Relaxed crystal structures

Tl2Mn(SO4)2·6H2O (P21/c), relaxed in r2SCAN+U+rVV10:
{"group": "P2_1/c", "cell": {"a": 6.143, "b": 12.362, "c": 9.171, "beta": 106.44}, "sites": [["Tl", "4e", 0.355, 0.1528, 0.6433], ["Mn", "2a", 0, 0, 0], ["H", "4e", 0.007, 0.6939, 0.6509], ["H", "4e", 0.0698, 0.6016, 0.7759], ["H", "4e", 0.0963, 0.1259, 0.2597], ["H", "4e", 0.328, 0.0937, 0.2276], ["H", "4e", 0.3351, 0.6517, 0.5229], ["H", "4e", 0.3565, 0.5631, 0.4066], ["S", "4e", 0.2623, 0.6297, 0.087], ["O", "4e", 0.0284, 0.1192, 0.8269], ["O", "4e", 0.0469, 0.6725, 0.1087], ["O", "4e", 0.1691, 0.1137, 0.1788], ["O", "4e", 0.2156, 0.5608, 0.9503], ["O", "4e", 0.3176, 0.5736, 0.5021], ["O", "4e", 0.3831, 0.5637, 0.2215], ["O", "4e", 0.4112, 0.7215, 0.0736]]}

Tl2Mn2(SO4)3 (P213), relaxed in r2SCAN+U+rVV10:
{"group": "P2_13", "cell": {"a": 10.147}, "sites": [["Tl", "4a", 0.0698, 0.0698, 0.0698], ["Tl", "4a", 0.3018, 0.3018, 0.3018], ["Mn", "4a", 0.5846, 0.5846, 0.5846], ["Mn", "4a", 0.844, 0.844, 0.844], ["S", "12b", 0.6264, 0.4689, 0.2671], ["O", "12b", 0.6514, 0.4922, 0.4079], ["O", "12b", 0.7499, 0.4948, 0.1931], ["O", "12b", 0.5829, 0.3309, 0.2455], ["O", "12b", 0.5241, 0.5588, 0.2159]]}

Mn2(SO4)3 (P-1), relaxed in r2SCAN+U+rVV10:
{"group": "P-1", "cell": {"a": 8.004, "b": 8.135, "c": 8.783, "alpha": 62.61, "beta": 63, "gamma": 62.4}, "sites": [["Mn", "2i", 0.1486, 0.1486, 0.066], ["Mn", "2i", 0.3453, 0.3483, 0.4566], ["S", "2i", 0.0521, 0.4402, 0.255], ["S", "2i", 0.2403, 0.9763, 0.7489], ["S", "2i", 0.4644, 0.7382, 0.2526], ["O", "2i", 0.0198, 0.5907, 0.0881], ["O", "2i", 0.1083, 0.8785, 0.7753], ["O", "2i", 0.1287, 0.5541, 0.5925], ["O", "2i", 0.1382, 0.2408, 0.2366], ["O", "2i", 0.1909, 0.1718, 0.6106], ["O", "2i", 0.1966, 0.0006, 0.9215], ["O", "2i", 0.2049, 0.4694, 0.2848], ["O", "2i", 0.2654, 0.8532, 0.2431], ["O", "2i", 0.3919, 0.209, 0.9287], ["O", "2i", 0.4447, 0.8586, 0.6913], ["O", "2i", 0.4964, 0.4746, 0.6928], ["O", "2i", 0.498, 0.7816, 0.382]]}

Tl3MnO4 (P63), relaxed in r2SCAN+U+rVV10:
{"group": "P6_3", "cell": {"a": 8.248, "c": 5.202}, "sites": [["Tl", "6c", 0.3469, 0.2596, 0.228], ["Mn", "2b", "1/3", "2/3", 0.2614], ["O", "2b", "1/3", "2/3", 0.5937], ["O", "6c", 0.5013, 0.6207, 0.1669]]}

Pb3MnO4 (P63/m), relaxed in r2SCAN+U+rVV10:
{"group": "P6_3/m", "cell": {"a": 9.056, "c": 4.592}, "sites": [["Pb", "6h", 0.3995, 0.0817, 0.25], ["Mn", "2c", "1/3", "2/3", 0.25], ["O", "2d", "2/3", "1/3", 0.25], ["O", "6h", 0.0836, 0.5988, 0.25]]}

Tl3MnO6 (Ibca), relaxed in r2SCAN+U+rVV10:
{"group": "Ibca", "cell": {"a": 10.397, "b": 10.39, "c": 10.071}, "sites": [["Mn", "8b", 0.25, 0.25, 0.25], ["Tl", "8c", 0.4713, 0, 0.25], ["Tl", "8d", 0.25, 0.4598, 0], ["Tl", "8e", 0, 0.25, 0.4692], ["O", "16f", 0.3739, 0.1732, 0.372], ["O", "16f", 0.3723, 0.3729, 0.173], ["O", "16f", 0.146, 0.3901, 0.394]]}

Mn(O2)(OH)2·2H2O (P21/c), relaxed in r2SCAN+U+rVV10:
{"group": "P2_1/n", "cell": {"a": 8.265, "b": 5.491, "c": 4.444, "beta": 91.65}, "sites": [["Mn", "2a", 0, 0, 0], ["O", "4e", 0.1523, 0.2686, 0.0504], ["O", "4e", 0.1755, 0.7831, 0.9359], ["O", "4e", 0.0274, 0.911, 0.4013], ["H", "4e", 0.2163, 0.2717, 0.2478], ["H", "4e", 0.2303, 0.2737, 0.8781], ["H", "4e", 0.1319, 0.6188, 0.9441]]}

Mn(O2)(OH)2·4H2O (C2/c), relaxed in r2SCAN+U+rVV10:
{"group": "C2/c", "cell": {"a": 10.146, "b": 8.518, "c": 7.46, "beta": 105}, "sites": [["Mn", "4e", 0, 0.8608, 0.25], ["O", "8f", 0.0191, 0.0219, 0.4198], ["O", "8f", 0.0252, 0.6953, 0.4427], ["O", "8f", 0.8091, 0.8527, 0.2272], ["O", "8f", 0.6772, 0.9482, 0.4644], ["H", "8f", 0.9415, 0.6606, 0.4778], ["H", "8f", 0.0772, 0.5987, 0.4275], ["H", "8f", 0.7313, 0.9072, 0.3799], ["H", "8f", 0.7428, 0.0027, 0.5669], ["H", "8f", 0.7667, 0.755, 0.1773]]}

Mn(O2)(OH)2·4H2O (C2/c), relaxed in HSE06+D3:
{"group": "C2/c", "cell": {"a": 10.472, "b": 8.485, "c": 7.394, "beta": 91.31}, "sites": [["Mn", "4e", 0, 0.859, 0.25], ["O", "8f", 0.0176, 0.0189, 0.4134], ["O", "8f", 0.0116, 0.6908, 0.4364], ["O", "8f", 0.8205, 0.8478, 0.2752], ["O", "8f", 0.6922, 0.9927, 0.5276], ["H", "8f", 0.9349, 0.6247, 0.4463], ["H", "8f", 0.0877, 0.6234, 0.4583], ["H", "8f", 0.7505, 0.9448, 0.4393], ["H", "8f", 0.7454, 0.0511, 0.6183], ["H", "8f", 0.79, 0.7414, 0.2876]]}

Mn(O2)(SO4)·4H2O (C2/c), relaxed in r2SCAN+U+rVV10:
{"group": "C2/c", "cell": {"a": 9.897, "b": 13.827, "c": 7.17, "beta": 131.9}, "sites": [["Mn", "4e", 0, 0.9127, 0.25], ["S", "4e", 0, 0.6306, 0.75], ["O", "8f", 0.9631, 0.0114, 0.3795], ["O", "8f", 0.9371, 0.8125, 0.3717], ["O", "8f", 0.2569, 0.9111, 0.5513], ["O", "8f", 0.1183, 0.6929, 0.7428], ["O", "8f", 0.887, 0.5682, 0.5245], ["H", "8f", 0.0195, 0.7702, 0.5226], ["H", "8f", 0.8226, 0.8208, 0.3368], ["H", "8f", 0.2875, 0.9126, 0.7144], ["H", "8f", 0.3135, 0.9713, 0.5481]]}

Mn(O2)(SO4)·7H2O (P-1), relaxed in r2SCAN+U+rVV10:
{"group": "P-1", "cell": {"a": 7.114, "b": 9.789, "c": 7.264, "alpha": 83.19, "beta": 85.13, "gamma": 89.12}, "sites": [["Mn", "2i", -0.0033, 0.8793, 0.7703], ["S", "2i", 0.5006, 0.8039, 0.2833], ["O", "2i", 0.9609, 0.018, 0.9157], ["O", "2i", 0.0358, 0.0177, 0.5803], ["O", "2i", 0.947, 0.7353, -0.0286], ["O", "2i", 0.0458, 0.7323, 0.6166], ["O", "2i", 0.2682, 0.8783, 0.7992], ["O", "2i", 0.7266, 0.8812, 0.7401], ["O", "2i", 0.3515, 0.7178, 0.3919], ["O", "2i", 0.646, 0.7081, 0.21], ["O", "2i", 0.4229, 0.8924, 0.1281], ["O", "2i", 0.5871, 0.8947, 0.4014], ["O", "2i", 0.2125, 0.5915, 0.0932], ["O", "2i", 0.7833, 0.587, 0.5427], ["O", "2i", 0.4412, 0.5708, 0.7674], ["H", "2i", 0.8346, 0.7384, 0.0605], ["H", "2i", 0.1441, 0.7448, 0.5122], ["H", "2i", 0.054, 0.6756, 0.0263], ["H", "2i", 0.9376, 0.6705, 0.5884], ["H", "2i", 0.308, 0.8773, 0.9269], ["H", "2i", 0.688, 0.8819, 0.6117], ["H", "2i", 0.3242, 0.9624, 0.7236], ["H", "2i", 0.6685, 0.9639, 0.7918], ["H", "2i", 0.2629, 0.6263, 0.199], ["H", "2i", 0.3131, 0.5917, -0.0078], ["H", "2i", 0.7388, 0.6297, 0.426], ["H", "2i", 0.6737, 0.5829, 0.6349], ["H", "2i", 0.3705, 0.6187, 0.6705], ["H", "2i", 0.4103, 0.4734, 0.7702]]}

(H3O)Mn(HSO4)(O2)(SO4)·4H2O (P-1), relaxed in r2SCAN+U+rVV10:
{"group": "P-1", "cell": {"a": 7.272, "b": 11.411, "c": 7.137, "alpha": 92.04, "beta": 86.72, "gamma": 108.52}, "sites": [["Mn", "2i", 0.9475, 0.8863, 0.7478], ["S", "2i", 0.4141, 0.8289, 0.2301], ["S", "2i", 0.7267, 0.5046, 0.2436], ["O", "2i", 0.9674, 0.0118, 0.9161], ["O", "2i", 0.0428, 0.0137, 0.5856], ["O", "2i", 0.8405, 0.7694, 0.9513], ["O", "2i", 0.9417, 0.7531, 0.5639], ["O", "2i", 0.2106, 0.8905, 0.79], ["O", "2i", 0.6828, 0.8797, 0.7003], ["O", "2i", 0.254, 0.7446, 0.3463], ["O", "2i", 0.4882, 0.7546, 0.0896], ["O", "2i", 0.3429, 0.9178, 0.1335], ["O", "2i", 0.5701, 0.9009, 0.3526], ["O", "2i", 0.8286, 0.5509, 0.0621], ["O", "2i", 0.6754, 0.5991, 0.3539], ["O", "2i", 0.8358, 0.439, 0.3398], ["O", "2i", 0.5277, 0.4076, 0.1962], ["O", "2i", 0.2018, 0.5171, 0.2823], ["H", "2i", 0.721, 0.7754, 0.0191], ["H", "2i", 0.0618, 0.7603, 0.4864], ["H", "2i", 0.8519, 0.6881, 0.9812], ["H", "2i", 0.8299, 0.6999, 0.4947], ["H", "2i", 0.2443, 0.8931, 0.9246], ["H", "2i", 0.6488, 0.8781, 0.5669], ["H", "2i", 0.3002, 0.9695, 0.7339], ["H", "2i", 0.6634, 0.9566, 0.7595], ["H", "2i", 0.4531, 0.6567, 0.8924], ["H", "2i", 0.2385, 0.6093, 0.3155], ["H", "2i", 0.0561, 0.4824, 0.3125], ["H", "2i", 0.2164, 0.5059, 0.1432]]}

Mn(SO4)2 (P-3), relaxed in r2SCAN+U+rVV10:
{"group": "P-3", "cell": {"a": 4.652, "c": 6.814}, "sites": [["Mn", "1a", 0, 0, 0], ["S", "2d", "1/3", "2/3", 0.2448], ["O", "2d", "1/3", "2/3", 0.452], ["O", "6g", 0.3031, 0.3516, 0.1631]]}
